Relaxed structures: BaPtIn3

Films of BaPtIn3 with (100) faces were cut to different thicknesses. Each has the bulk's composition, and bare surfaces. Indices refer to the conventional cell of the ordered crystal (P4/nmm). The in-plane lattice was held at the bulk's, and all atoms relaxed.

The (100) surface of BaPtIn3 (P4/nmm), 4.8 Å film, relaxed in r2SCAN:
10
Lattice="4.859 0 0 0 11.4446 0 0 0 15.4007" pbc="T T F"
In 0 10.639 5.979
Ba 2.429 2.158 6.183
In 0 6.026 6.647
In 2.429 7.82 6.902
Pt 2.429 10.478 7.315
Pt 0 0.967 8.086
In 0 3.624 8.499
In 2.429 5.418 8.754
Ba 0 9.286 9.217
In 2.429 0.806 9.422

The (100) surface of BaPtIn3 (P4/nmm), 4.8 Å film, relaxed in PBEsol:
10
Lattice="4.8002 0 0 0 11.393 0 0 0 15.4007" pbc="T T F"
In 0 10.463 5.976
Ba 2.4 2.052 6.158
In 0 6.05 6.699
In 2.4 7.828 6.984
Pt 2.4 10.477 7.376
Pt 0 0.916 8.025
In 0 3.565 8.417
In 2.4 5.343 8.701
Ba 0 9.341 9.242
In 2.4 0.93 9.425

The (100) surface of BaPtIn3 (P4/nmm), 7.2 Å film, relaxed in r2SCAN:
15
Lattice="4.859 0 0 0 11.4446 0 0 0 17.8013" pbc="T T F"
In 0 5.66 6.191
In 2.429 7.45 6.341
Ba 2.429 2.778 6.564
In 0 11.297 6.593
Pt 2.429 10.107 6.693
In 2.429 0.124 8.901
Pt 0 1.456 8.901
In 0 4.16 8.901
In 2.429 5.869 8.901
Ba 0 8.605 8.901
Pt 2.429 10.107 11.108
Ba 2.429 2.778 11.237
In 0 11.297 11.208
In 2.429 7.45 11.46
In 0 5.66 11.611

The (100) surface of BaPtIn3 (P4/nmm), 7.2 Å film, relaxed in PBEsol:
15
Lattice="4.8002 0 0 0 11.393 0 0 0 17.8013" pbc="T T F"
In 0 5.619 6.226
In 2.4 7.412 6.347
Ba 2.4 2.748 6.641
In 0 11.247 6.616
Pt 2.4 10.047 6.713
In 2.4 0.125 8.901
Pt 0 1.483 8.901
In 0 4.167 8.901
In 2.4 5.87 8.901
Ba 0 8.581 8.901
Pt 2.4 10.047 11.088
Ba 2.4 2.748 11.16
In 0 11.247 11.186
In 2.4 7.412 11.454
In 0 5.619 11.575

The (100) surface of BaPtIn3 (P4/nmm), 9.6 Å film, relaxed in r2SCAN:
20
Lattice="4.859 0 0 0 11.4446 0 0 0 20.202" pbc="T T F"
In 0 5.688 6.168
In 2.429 7.45 6.271
Ba 2.429 2.691 6.538
In 0 11.209 6.484
Pt 2.429 10.054 6.828
Pt 0 1.35 8.786
In 0 4.055 8.794
In 2.429 5.813 8.797
Ba 0 8.611 8.909
In 2.429 0.069 9.054
In 0 11.376 11.148
Ba 2.429 2.834 11.293
In 0 5.632 11.405
In 2.429 7.389 11.408
Pt 2.429 10.094 11.416
Pt 0 1.39 13.374
In 2.429 0.236 13.718
Ba 0 8.754 13.664
In 0 3.994 13.931
In 2.429 5.757 14.034

The (100) surface of BaPtIn3 (P4/nmm), 9.6 Å film, relaxed in PBEsol:
20
Lattice="4.8002 0 0 0 11.393 0 0 0 20.202" pbc="T T F"
In 0 5.618 6.25
In 2.4 7.398 6.279
In 0 11.15 6.523
Ba 2.4 2.647 6.635
Pt 2.4 9.979 6.85
Pt 0 1.358 8.789
In 0 4.033 8.847
In 2.4 5.783 8.8
Ba 0 8.583 8.903
In 2.4 0.051 9.066
In 0 11.342 11.136
Ba 2.4 2.81 11.299
In 0 5.61 11.402
In 2.4 7.36 11.355
Pt 2.4 10.035 11.413
Pt 0 1.414 13.352
Ba 0 8.746 13.567
In 2.4 0.243 13.679
In 0 3.995 13.923
In 2.4 5.775 13.952
